Relaxed crystal structures

CeMn2O6 (P-31m), relaxed in r2SCAN+U:
{"group": "P-31m", "cell": {"a": 4.928, "c": 4.886}, "sites": [["Ce", "1a", 0, 0, 0], ["Mn", "2d", "1/3", "2/3", 0.5], ["O", "6k", 0.364, 0, 0.2856]]}
